Relaxed crystal structures

CoTh2N3 (Immm), relaxed in r2SCAN+rVV10:
{"group": "Immm", "cell": {"a": 3.78, "b": 3.539, "c": 12.54}, "sites": [["Th", "4i", 0, 0, 0.3582], ["Co", "2a", 0, 0, 0], ["N", "4i", 0, 0, 0.1644], ["N", "2b", 0.5, 0, 0]]}

Th2IrN3 (Immm), no spin, relaxed in r2SCAN+rVV10:
{"group": "Immm", "cell": {"a": 3.968, "b": 3.539, "c": 12.621}, "sites": [["Th", "4i", 0, 0, 0.3559], ["Ir", "2a", 0, 0, 0], ["N", "4i", 0, 0, 0.1689], ["N", "2b", 0.5, 0, 0]]}

WN2 (P-6m2), relaxed in r2SCAN+rVV10:
{"group": "P-6m2", "cell": {"a": 2.903, "c": 3.891}, "sites": [["W", "1a", 0, 0, 0], ["N", "2h", "1/3", "2/3", 0.3182]]}

NiScThN3 (Imm2), relaxed in r2SCAN+rVV10:
{"group": "Imm2", "cell": {"a": 3.739, "b": 3.332, "c": 11.953}, "sites": [["Th", "2a", 0, 0, 0.36], ["Sc", "2a", 0, 0, 0.6507], ["Ni", "2a", 0, 0, 0.0145], ["N", "2a", 0, 0, 0.1689], ["N", "2a", 0, 0, 0.8367], ["N", "2b", 0.5, 0, 0.0163]]}
